Relaxed structures from a DFT study of interstitial Cu at the Σ5 (001) twist grain boundary in diamond-cubic Si

They can include metastable forms and reference structures, such as a clean host or a free molecule. Learned potentials proposed many of the starting structures, and made any amorphous part.

A periodic cell (CuSi252, net moment 1 μB), relaxed in r2SCAN:
253
Lattice="8.6081 8.6081 0 -8.6081 8.6081 0 1.5371 -4.3035 33.903" pbc="T T T"
Si 1.135 3.517 0.178
Si 1.135 12.125 0.178
Si -6.324 10.163 0.417
Si 2.283 10.163 0.415
Si -2.654 10.713 0.687
Si 5.953 10.714 0.685
Si -1.788 5.959 0.91
Si -1.787 14.568 0.909
Si -3.621 7.395 1.306
Si 4.986 7.394 1.305
Si -7.927 8.699 1.303
Si 0.681 8.698 1.303
Si -5.456 5.96 1.696
Si 3.153 5.959 1.696
Si -4.587 10.713 1.919
Si 4.018 10.714 1.916
Si -0.919 1.561 2.187
Si -0.918 10.167 2.189
Si 0.234 3.521 2.428
Si 0.235 12.128 2.428
Si -6.948 7.295 2.921
Si 1.659 7.292 2.922
Si -1.327 5.193 3.045
Si -1.325 13.801 3.045
Si 3.602 4.07 3.056
Si -3.733 8.912 3.139
Si 4.872 8.912 3.135
Si 3.599 12.678 3.055
Si 1.768 3.258 4.251
Si -1.881 9.751 4.282
Si 6.721 9.753 4.277
Si 1.768 11.865 4.252
Si -3.246 4.726 4.357
Si 5.366 4.726 4.359
Si 0.047 6.461 4.38
Si 0.048 15.07 4.378
Si -5.39 8.121 4.458
Si 3.218 8.119 4.457
Si -6.14 9.999 5.634
Si 2.471 9.996 5.634
Si -2.556 2.948 5.686
Si -4.291 6.425 5.686
Si 4.32 6.426 5.688
Si -0.869 8.178 5.681
Si 7.734 8.182 5.673
Si -2.553 11.557 5.688
Si 0.882 4.78 5.776
Si 0.882 13.389 5.775
Si 0.811 0.495 7.048
Si -2.602 7.336 7.037
Si 6.009 7.339 7.037
Si -4.346 10.77 7.012
Si 4.262 10.767 7.014
Si -0.864 3.848 7.067
Si -5.982 5.587 7.093
Si 2.629 5.586 7.092
Si 0.823 9.099 7.057
Si -0.86 12.457 7.07
Si 3.439 3.861 8.43
Si -1.749 5.602 8.381
Si 6.86 5.605 8.381
Si -6.871 7.357 8.372
Si 1.754 7.352 8.385
Si -3.479 9.049 8.389
Si 5.138 9.051 8.397
Si 3.438 12.467 8.429
Si -0.034 2.162 8.478
Si -0.026 10.768 8.479
Si 0.004 6.47 9.702
Si 0.002 15.077 9.707
Si -1.773 1.282 9.812
Si 1.718 3.025 9.799
Si -3.466 4.764 9.757
Si 5.145 4.767 9.758
Si -5.179 8.193 9.774
Si 3.455 8.187 9.794
Si -1.777 9.887 9.793
Si 1.724 11.63 9.808
Si 2.565 1.292 11.139
Si -2.646 3.05 11.111
Si 0.845 4.784 11.113
Si -4.316 6.471 11.142
Si -0.845 8.142 11.118
Si 7.761 8.135 11.136
Si 2.588 9.899 11.15
Si -2.652 11.647 11.093
Si 0.837 13.386 11.117
Si 4.323 6.467 11.179
Si -0.883 3.851 12.415
Si -0.903 12.449 12.41
Si 0.849 0.442 12.51
Si 4.251 2.206 12.483
Si -6.078 5.675 12.496
Si 2.532 5.676 12.505
Si -2.506 7.238 12.516
Si 0.847 9.047 12.509
Si 4.271 10.808 12.51
Si 6.115 7.231 12.559
Si -3.251 9.116 13.693
Si 5.348 9.098 13.743
Si -0.068 2.157 13.813
Si 3.233 3.898 13.828
Si -0.056 10.77 13.802
Si 3.237 12.515 13.834
Si -1.786 5.375 13.931
Si 6.827 5.361 13.94
Si -6.737 7.479 13.909
Si 1.822 7.454 13.926
Cu -0.719 7.429 14.514
Si -4.88 8.316 15.044
Si 1.324 3.411 15.143
Si 5.008 4.52 15.138
Si 3.695 8.295 15.077
Si 1.318 12.032 15.146
Si -3.609 4.558 15.152
Si -1.648 9.859 15.23
Si -1.682 1.316 15.27
Si -0.234 5.064 15.817
Si -0.242 13.706 15.764
Si 0.915 -1.551 16.004
Si 0.977 7.004 16.132
Si -4.017 6.525 16.277
Si 4.603 6.495 16.273
Si -3.158 2.66 16.503
Si -3.135 11.225 16.491
Si -0.682 -0.08 16.891
Si 3.621 1.211 16.888
Si -0.678 8.5 16.931
Si 3.616 9.829 16.899
Si 1.79 2.654 17.286
Si 1.783 11.265 17.286
Si -5.955 6.51 17.508
Si 2.732 6.479 17.587
Si -2.294 7.053 17.803
Si 6.332 7.059 17.783
Si 7.471 5.09 18.018
Si -1.143 5.092 18.055
Si 0.296 1.321 18.516
Si 0.31 9.934 18.532
Si -2.701 3.414 18.649
Si 5.914 3.41 18.63
Si 2.234 13.153 18.647
Si 2.232 4.517 18.681
Si -5.103 8.31 18.727
Si 3.531 8.333 18.751
Si 0.398 13.963 19.841
Si 0.399 5.355 19.864
Si -3.26 7.474 19.889
Si 5.374 7.472 19.883
Si -1.313 2.154 19.977
Si -4.619 3.886 19.962
Si 4.004 3.867 19.971
Si -1.317 10.761 19.974
Si 1.857 0.496 20.055
Si 1.866 9.108 20.067
Si 1.104 -1.383 21.223
Si 1.107 7.228 21.233
Si 2.955 2.178 21.309
Si -3.926 5.663 21.289
Si 4.689 5.662 21.282
Si -2.246 9.053 21.279
Si 6.373 9.052 21.281
Si 2.957 10.799 21.308
Si -0.474 3.824 21.385
Si -0.475 12.438 21.372
Si -0.543 -0.476 22.639
Si -5.72 6.452 22.612
Si 2.895 6.452 22.611
Si -0.549 8.134 22.636
Si 4.645 1.28 22.665
Si 1.268 3.024 22.717
Si -2.228 4.756 22.66
Si 6.383 4.757 22.657
Si 4.649 9.892 22.66
Si 1.264 11.638 22.711
Si 0.361 1.26 23.994
Si -3.107 3.023 24.01
Si 5.499 3.025 24.007
Si -6.521 4.757 24.049
Si 2.091 4.757 24.048
Si -1.389 6.455 24.036
Si 7.22 6.455 24.037
Si -4.854 8.166 24
Si 3.756 8.17 23.995
Si 0.357 9.872 23.989
Si -1.371 10.757 25.348
Si 2.058 0.427 25.391
Si -1.369 2.148 25.35
Si -4.808 3.875 25.407
Si 3.802 3.876 25.408
Si 0.345 5.604 25.375
Si 8.951 5.604 25.378
Si -3.129 7.307 25.361
Si 5.48 7.31 25.359
Si 2.056 9.036 25.386
Si 1.196 -1.3 26.737
Si -2.262 0.429 26.705
Si -0.514 3.876 26.724
Si 8.092 3.876 26.725
Si 1.196 7.309 26.734
Si -2.262 9.036 26.704
Si 2.912 2.156 26.764
Si -3.939 5.601 26.753
Si 4.669 5.603 26.752
Si 2.91 10.763 26.763
Si -0.55 -0.453 28.064
Si 4.649 1.28 28.105
Si 1.182 3.042 28.122
Si -2.214 4.742 28.114
Si 6.394 4.743 28.115
Si -5.679 6.456 28.075
Si 2.928 6.457 28.074
Si -0.55 8.155 28.062
Si 4.648 9.889 28.104
Si 1.181 11.65 28.122
Si 0.273 1.276 29.399
Si 0.273 9.884 29.399
Si 3.766 -0.453 29.452
Si -3.105 3.021 29.452
Si 5.504 3.021 29.453
Si -6.521 4.779 29.476
Si 2.087 4.78 29.475
Si -1.352 6.459 29.498
Si 7.256 6.46 29.499
Si 3.765 8.156 29.452
Si 2.014 0.475 30.733
Si 2.014 9.084 30.732
Si -1.415 2.117 30.809
Si 7.194 2.117 30.809
Si -4.824 3.861 30.834
Si 3.783 3.861 30.833
Si -3.147 7.247 30.823
Si 5.461 7.247 30.823
Si 0.435 -2.921 30.883
Si 0.434 5.688 30.883
Si -2.457 0.42 32.146
Si 2.853 2.152 32.132
Si -0.322 3.81 32.051
Si 8.286 3.81 32.051
Si -2.457 9.028 32.147
Si 2.853 10.76 32.132
Si -3.819 5.442 32.229
Si 4.788 5.441 32.228
Si 1.138 -1.05 32.261
Si 1.137 7.559 32.26
Si -1.972 4.605 33.377
Si 6.636 4.605 33.375
Si -0.696 -0.233 33.452
Si 4.232 0.885 33.462
Si -0.696 8.374 33.453
Si 4.231 9.493 33.462
Si 1.241 2.989 33.586
Si 1.242 11.598 33.586

A periodic cell (CuSi252, net moment 0.9 μB), relaxed in r2SCAN:
253
Lattice="8.6081 8.6081 0 -8.6081 8.6081 0 1.5371 -4.3035 33.903" pbc="T T T"
Si 1.141 3.511 0.178
Si 1.141 12.119 0.178
Si -6.319 10.157 0.419
Si 2.29 10.157 0.419
Si -2.648 10.706 0.688
Si 5.96 10.707 0.687
Si -1.781 5.953 0.911
Si -1.781 14.56 0.911
Si -3.615 7.388 1.307
Si 4.994 7.388 1.305
Si -7.92 8.69 1.304
Si 0.688 8.691 1.304
Si -5.447 5.952 1.697
Si 3.161 5.952 1.696
Si -4.581 10.705 1.921
Si 4.028 10.705 1.92
Si -0.909 1.554 2.188
Si -0.91 10.162 2.189
Si 0.244 3.513 2.429
Si 0.244 12.121 2.429
Si -6.939 7.286 2.924
Si 1.67 7.287 2.922
Si -1.315 5.186 3.046
Si -1.316 13.794 3.046
Si 3.612 4.063 3.057
Si -3.723 8.904 3.139
Si 4.887 8.903 3.137
Si 3.612 12.671 3.056
Si 1.78 3.25 4.252
Si -1.871 9.743 4.282
Si 6.738 9.743 4.28
Si 1.78 11.856 4.251
Si -3.232 4.717 4.359
Si 5.376 4.716 4.361
Si 0.06 6.453 4.38
Si 0.059 15.06 4.381
Si -5.378 8.111 4.46
Si 3.232 8.11 4.457
Si -6.123 9.99 5.637
Si 2.488 9.989 5.633
Si -2.538 2.94 5.688
Si -4.276 6.416 5.689
Si 4.332 6.416 5.688
Si -0.855 8.172 5.68
Si 7.753 8.172 5.68
Si -2.54 11.547 5.691
Si 0.897 4.774 5.776
Si 0.895 13.379 5.776
Si -2.585 7.329 7.038
Si 6.022 7.328 7.037
Si -4.33 10.76 7.017
Si 4.28 10.76 7.013
Si 0.837 0.483 7.056
Si -0.844 3.84 7.069
Si -5.967 5.575 7.092
Si 2.643 5.577 7.095
Si 0.841 9.089 7.053
Si -0.844 12.445 7.071
Si 3.454 3.852 8.434
Si -1.731 5.595 8.381
Si 6.876 5.594 8.379
Si -6.843 7.342 8.383
Si 1.766 7.343 8.386
Si -3.457 9.04 8.396
Si 5.15 9.04 8.393
Si 3.456 12.458 8.429
Si -0.01 2.153 8.479
Si -0.005 10.755 8.477
Si 0.02 6.46 9.709
Si 0.019 15.067 9.706
Si -1.758 1.273 9.798
Si 1.738 3.015 9.811
Si -3.447 4.759 9.757
Si 5.163 4.758 9.761
Si -5.143 8.176 9.794
Si 3.466 8.179 9.794
Si -1.749 9.873 9.798
Si 1.744 11.619 9.806
Si 2.595 1.279 11.149
Si -2.636 3.034 11.096
Si 0.853 4.771 11.12
Si -0.831 8.126 11.134
Si 7.782 8.136 11.124
Si -2.622 11.638 11.089
Si 0.86 13.377 11.112
Si -4.273 6.457 11.176
Si 4.335 6.458 11.176
Si 2.594 9.887 11.155
Si -0.892 3.843 12.414
Si -0.876 12.441 12.404
Si 0.866 0.435 12.507
Si 4.3 2.18 12.483
Si -6.064 5.669 12.502
Si 2.546 5.67 12.504
Si 6.13 7.25 12.543
Si 0.859 9.047 12.511
Si 4.282 10.803 12.504
Si -2.48 7.228 12.556
Si -3.232 9.101 13.736
Si 5.38 9.112 13.743
Si -0.059 2.154 13.799
Si 3.252 3.879 13.807
Si -0.06 10.763 13.815
Si 3.233 12.498 13.833
Si -1.783 5.36 13.942
Si 6.9 5.405 13.907
Si -6.743 7.468 13.914
Si 1.863 7.471 13.916
Si -3.613 4.547 15.139
Si 5.075 4.552 15.072
Si -4.89 8.304 15.055
Si 3.707 8.326 15.055
Si 1.319 12.026 15.15
Si 1.302 3.426 15.162
Si -1.663 1.329 15.28
Si -1.683 9.943 15.27
Si -0.267 5.093 15.782
Si -0.231 13.705 15.77
Si 0.913 -1.547 16.017
Si 0.874 7.067 16.002
Si -4.035 6.508 16.28
Si 4.59 6.536 16.264
Cu 3.127 4.532 16.404
Si -3.158 2.665 16.503
Si 5.416 2.669 16.505
Si -0.696 -0.087 16.9
Si 3.597 1.2 16.892
Si -0.714 8.54 16.897
Si 3.615 9.841 16.891
Si 1.756 2.624 17.298
Si 1.775 11.265 17.292
Si -5.964 6.506 17.519
Si 2.6 6.569 17.538
Si -2.305 7.065 17.786
Si 6.316 7.05 17.794
Si -1.162 5.098 18.033
Si 7.46 5.085 18.018
Si 0.285 9.928 18.517
Si 0.257 1.299 18.554
Si -2.714 3.424 18.65
Si 5.896 3.42 18.643
Si 2.212 4.543 18.69
Si -5.113 8.309 18.734
Si 3.534 8.345 18.738
Si 2.219 13.15 18.657
Si 0.384 13.965 19.846
Si 0.363 5.366 19.856
Si -3.265 7.474 19.881
Si 5.358 7.468 19.89
Si -1.347 2.155 19.991
Si -4.633 3.884 19.967
Si 3.986 3.882 19.976
Si -1.327 10.764 19.974
Si 1.848 0.494 20.065
Si 1.85 9.102 20.051
Si 1.092 -1.384 21.229
Si 1.095 7.227 21.226
Si 2.937 2.188 21.308
Si -3.936 5.666 21.287
Si 4.673 5.665 21.295
Si -2.256 9.053 21.274
Si 6.346 9.053 21.291
Si 2.936 10.794 21.302
Si -0.496 3.829 21.383
Si -0.488 12.44 21.376
Si -0.558 -0.474 22.639
Si -5.729 6.451 22.614
Si 2.878 6.454 22.615
Si -0.559 8.136 22.633
Si 4.633 1.283 22.659
Si 1.249 3.029 22.714
Si -2.243 4.757 22.661
Si 6.373 4.758 22.662
Si 4.623 9.889 22.665
Si 1.251 11.636 22.712
Si 0.346 1.262 23.993
Si -3.123 3.023 24.009
Si 5.489 3.023 24.008
Si -6.529 4.754 24.05
Si 2.078 4.756 24.049
Si -1.398 6.456 24.035
Si 7.211 6.456 24.039
Si -4.865 8.169 23.996
Si 3.739 8.169 24.003
Si 0.346 9.87 23.991
Si -1.383 2.147 25.349
Si -1.381 10.756 25.35
Si 2.046 0.429 25.388
Si -4.818 3.872 25.41
Si 3.792 3.875 25.407
Si 0.333 5.603 25.376
Si 8.944 5.603 25.378
Si -3.138 7.309 25.358
Si 5.469 7.31 25.361
Si 2.042 9.035 25.392
Si 1.189 -1.301 26.736
Si -2.27 0.427 26.706
Si -0.524 3.874 26.723
Si 8.086 3.874 26.725
Si 1.186 7.306 26.738
Si -2.269 9.035 26.705
Si 2.904 2.154 26.764
Si -3.946 5.6 26.751
Si 4.662 5.6 26.753
Si 2.902 10.761 26.766
Si -0.556 -0.454 28.063
Si 4.643 1.279 28.105
Si 1.175 3.04 28.122
Si -2.221 4.74 28.114
Si 6.388 4.74 28.115
Si -5.685 6.455 28.074
Si 2.922 6.455 28.075
Si -0.558 8.153 28.065
Si 4.641 9.886 28.106
Si 1.175 11.648 28.124
Si 0.271 1.273 29.399
Si 0.269 9.88 29.4
Si 3.763 -0.456 29.453
Si -3.108 3.018 29.453
Si 5.501 3.018 29.453
Si -6.523 4.777 29.476
Si 2.084 4.776 29.476
Si -1.356 6.455 29.5
Si 7.253 6.457 29.499
Si 3.762 8.152 29.454
Si 2.012 0.472 30.733
Si 2.011 9.079 30.734
Si -1.416 2.114 30.809
Si 7.192 2.113 30.81
Si -4.826 3.858 30.834
Si 3.782 3.858 30.834
Si -3.149 7.243 30.825
Si 5.46 7.244 30.824
Si 0.433 -2.924 30.883
Si 0.432 5.684 30.883
Si -2.454 0.415 32.147
Si 2.855 2.146 32.133
Si -0.32 3.805 32.051
Si 8.289 3.805 32.051
Si -2.455 9.023 32.148
Si 2.855 10.754 32.132
Si -3.817 5.436 32.23
Si 4.791 5.436 32.23
Si 1.14 -1.054 32.261
Si 1.139 7.553 32.262
Si -1.968 4.599 33.377
Si 6.641 4.599 33.376
Si -0.693 -0.239 33.454
Si 4.235 0.88 33.463
Si -0.694 8.368 33.455
Si 4.235 9.489 33.462
Si 1.245 2.985 33.586
Si 1.245 11.592 33.586

A periodic cell (CuSi252, net moment 1 μB), relaxed in r2SCAN:
253
Lattice="8.6081 8.6081 0 -8.6081 8.6081 0 1.5371 -4.3035 33.903" pbc="T T T"
Si 1.139 3.511 0.179
Si 1.14 12.119 0.181
Si -6.319 10.157 0.42
Si 2.288 10.157 0.422
Si -2.65 10.708 0.688
Si 5.959 10.707 0.689
Si -1.781 5.954 0.911
Si -1.782 14.562 0.913
Si -3.614 7.389 1.306
Si 4.994 7.389 1.309
Si -7.921 8.691 1.305
Si 0.687 8.692 1.306
Si -5.446 5.952 1.698
Si 3.16 5.954 1.698
Si -4.582 10.706 1.921
Si 4.027 10.705 1.922
Si -0.909 1.555 2.189
Si -0.91 10.164 2.188
Si 0.244 3.514 2.428
Si 0.245 12.122 2.432
Si -6.937 7.286 2.922
Si 1.671 7.29 2.925
Si -1.314 5.188 3.045
Si -1.314 13.795 3.047
Si 3.613 4.064 3.056
Si -3.721 8.905 3.136
Si 4.887 8.905 3.14
Si 3.613 12.671 3.057
Si 1.781 3.249 4.249
Si -1.871 9.745 4.279
Si 6.741 9.743 4.282
Si 1.782 11.858 4.253
Si -3.229 4.715 4.358
Si 5.378 4.718 4.359
Si 0.061 6.455 4.38
Si 0.064 15.059 4.38
Si -5.374 8.109 4.455
Si 3.232 8.113 4.461
Si -6.116 9.988 5.629
Si 2.49 9.993 5.638
Si -2.534 2.94 5.688
Si -4.272 6.414 5.684
Si 4.335 6.416 5.687
Si -0.854 8.176 5.677
Si 7.761 8.172 5.677
Si -2.535 11.55 5.688
Si 0.898 4.773 5.772
Si 0.902 13.381 5.778
Si 0.85 0.479 7.05
Si -2.583 7.327 7.031
Si 6.03 7.327 7.031
Si -4.326 10.761 7.01
Si 4.286 10.763 7.017
Si -0.839 3.838 7.068
Si -5.958 5.577 7.093
Si 2.643 5.575 7.09
Si 0.838 9.094 7.054
Si -0.84 12.446 7.07
Si 3.456 3.85 8.428
Si -1.726 5.596 8.375
Si 6.883 5.595 8.377
Si -6.833 7.342 8.386
Si 1.764 7.343 8.375
Si -3.455 9.038 8.385
Si 5.162 9.038 8.386
Si 3.465 12.465 8.436
Si 0.007 2.148 8.469
Si -0.004 10.761 8.483
Si 5.165 4.755 9.75
Si 0.023 6.456 9.704
Si 0.028 15.064 9.705
Si -1.734 1.265 9.783
Si 1.746 3.011 9.811
Si -3.434 4.768 9.764
Si -5.133 8.183 9.795
Si 3.47 8.176 9.772
Si -1.755 9.868 9.791
Si 1.75 11.626 9.81
Si -2.598 3.029 11.07
Si 0.858 4.77 11.117
Si -0.822 8.128 11.126
Si 7.789 8.129 11.122
Si 2.618 9.885 11.134
Si -2.636 11.628 11.078
Si 0.864 13.381 11.123
Si 2.595 1.277 11.161
Si -4.254 6.476 11.184
Si 4.327 6.458 11.154
Si -0.879 3.84 12.417
Si -0.887 12.423 12.387
Si 0.864 0.428 12.522
Si 4.285 2.203 12.501
Si -6.045 5.681 12.502
Si 2.55 5.667 12.499
Si 6.12 7.229 12.514
Si 0.886 9.039 12.483
Si 4.333 10.784 12.458
Si -2.46 7.255 12.577
Si 5.391 9.094 13.721
Si -0.056 2.153 13.818
Si 3.237 3.893 13.836
Si -3.216 9.146 13.759
Si -0.008 10.758 13.78
Si 3.315 12.487 13.76
Si -1.755 5.368 13.945
Si 6.818 5.364 13.862
Si -6.723 7.473 13.936
Si 1.873 7.467 13.905
Si 3.725 8.314 15.038
Si -3.591 4.551 15.127
Si 5.01 4.564 15.121
Si -4.866 8.329 15.079
Si 1.393 12.069 15.057
Si 1.325 3.41 15.158
Si -1.675 1.318 15.273
Si -1.608 9.962 15.291
Si -0.217 13.701 15.604
Si -0.235 5.084 15.774
Si 0.903 -1.566 16.03
Si 0.921 7.041 16.006
Si -4.036 6.505 16.278
Si 4.576 6.514 16.269
Si -3.179 2.655 16.494
Si 5.447 2.721 16.55
Si -0.691 -0.082 16.896
Si 3.642 1.22 16.925
Si -0.691 8.496 16.895
Si 3.582 9.827 16.866
Cu -0.696 11.78 16.898
Si 1.775 11.325 17.244
Si 1.792 2.652 17.299
Si -5.961 6.51 17.523
Si 2.652 6.501 17.516
Si -2.304 7.046 17.788
Si 6.321 7.044 17.762
Si -1.154 5.085 18.021
Si 7.436 5.094 18.193
Si 0.292 1.313 18.523
Si 0.227 9.955 18.504
Si -2.713 3.411 18.639
Si 5.828 3.461 18.742
Si 2.204 4.546 18.666
Si 3.483 8.326 18.712
Si 2.211 13.168 18.671
Si -5.11 8.312 18.751
Si 0.368 5.365 19.847
Si -3.261 7.469 19.889
Si 5.337 7.472 19.858
Si 0.405 13.969 19.931
Si -1.328 2.153 19.973
Si -4.628 3.889 19.962
Si 3.901 3.872 20.037
Si 1.839 9.145 20.036
Si -1.374 10.756 20.01
Si 1.838 0.485 20.075
Si 1.073 7.253 21.209
Si 1.103 -1.381 21.273
Si -3.938 5.665 21.293
Si 4.656 5.676 21.288
Si -2.283 9.047 21.309
Si 6.35 9.043 21.268
Si 2.939 10.806 21.307
Si 2.889 2.171 21.351
Si -0.498 3.832 21.379
Si -0.489 12.415 21.407
Si -0.572 -0.474 22.65
Si -5.719 6.454 22.637
Si 2.862 6.471 22.605
Si -0.57 8.135 22.645
Si 4.605 1.279 22.683
Si 1.216 3.024 22.743
Si -2.246 4.754 22.664
Si 6.356 4.757 22.658
Si 4.63 9.886 22.655
Si 1.253 11.622 22.735
Si 0.322 1.259 24.016
Si -3.127 3.018 24.01
Si 5.476 3.025 24.012
Si 2.066 4.766 24.046
Si 7.199 6.45 24.042
Si -1.404 6.451 24.043
Si -4.87 8.167 24.026
Si 3.733 8.173 24.001
Si 0.343 9.861 24.008
Si -6.532 4.753 24.061
Si 2.031 0.425 25.402
Si -1.4 2.144 25.368
Si -4.82 3.871 25.416
Si 3.779 3.879 25.408
Si 0.327 5.602 25.385
Si 8.935 5.602 25.382
Si -3.138 7.309 25.374
Si 5.459 7.307 25.363
Si 2.041 9.032 25.402
Si -1.39 10.757 25.353
Si 1.178 -1.305 26.746
Si -2.284 0.421 26.716
Si -0.53 3.873 26.732
Si 8.079 3.873 26.729
Si 1.183 7.303 26.746
Si -2.271 9.036 26.714
Si 2.894 2.156 26.767
Si -3.949 5.597 26.76
Si 4.652 5.599 26.756
Si 2.898 10.76 26.774
Si -0.566 -0.458 28.071
Si 4.636 1.28 28.107
Si 1.169 3.039 28.129
Si -2.225 4.74 28.124
Si 6.381 4.74 28.118
Si -5.691 6.453 28.079
Si 2.917 6.452 28.083
Si -0.559 8.155 28.071
Si 4.633 9.883 28.117
Si 1.169 11.648 28.128
Si 0.264 1.271 29.404
Si 0.267 9.881 29.407
Si 3.757 -0.456 29.455
Si -3.112 3.016 29.46
Si 5.495 3.018 29.456
Si -6.528 4.776 29.481
Si 2.079 4.774 29.483
Si -1.359 6.457 29.505
Si 7.246 6.453 29.505
Si 3.755 8.149 29.462
Si 2.007 0.471 30.736
Si 2.007 9.08 30.741
Si -1.419 2.113 30.815
Si 7.187 2.115 30.813
Si -4.83 3.858 30.838
Si 3.778 3.857 30.838
Si -3.153 7.246 30.827
Si 5.454 7.242 30.83
Si 0.428 -2.924 30.887
Si 0.429 5.685 30.888
Si 2.852 2.145 32.135
Si -0.322 3.805 32.054
Si 8.286 3.804 32.054
Si 2.853 10.754 32.137
Si -2.457 0.413 32.151
Si -3.82 5.437 32.232
Si 4.788 5.434 32.234
Si -2.458 9.024 32.151
Si 1.137 -1.055 32.264
Si 1.136 7.553 32.267
Si -1.97 4.6 33.377
Si 6.639 4.599 33.38
Si -0.695 -0.239 33.457
Si 4.233 0.881 33.465
Si -0.697 8.371 33.458
Si 4.234 9.488 33.465
Si 1.244 2.986 33.588
Si 1.244 11.593 33.589
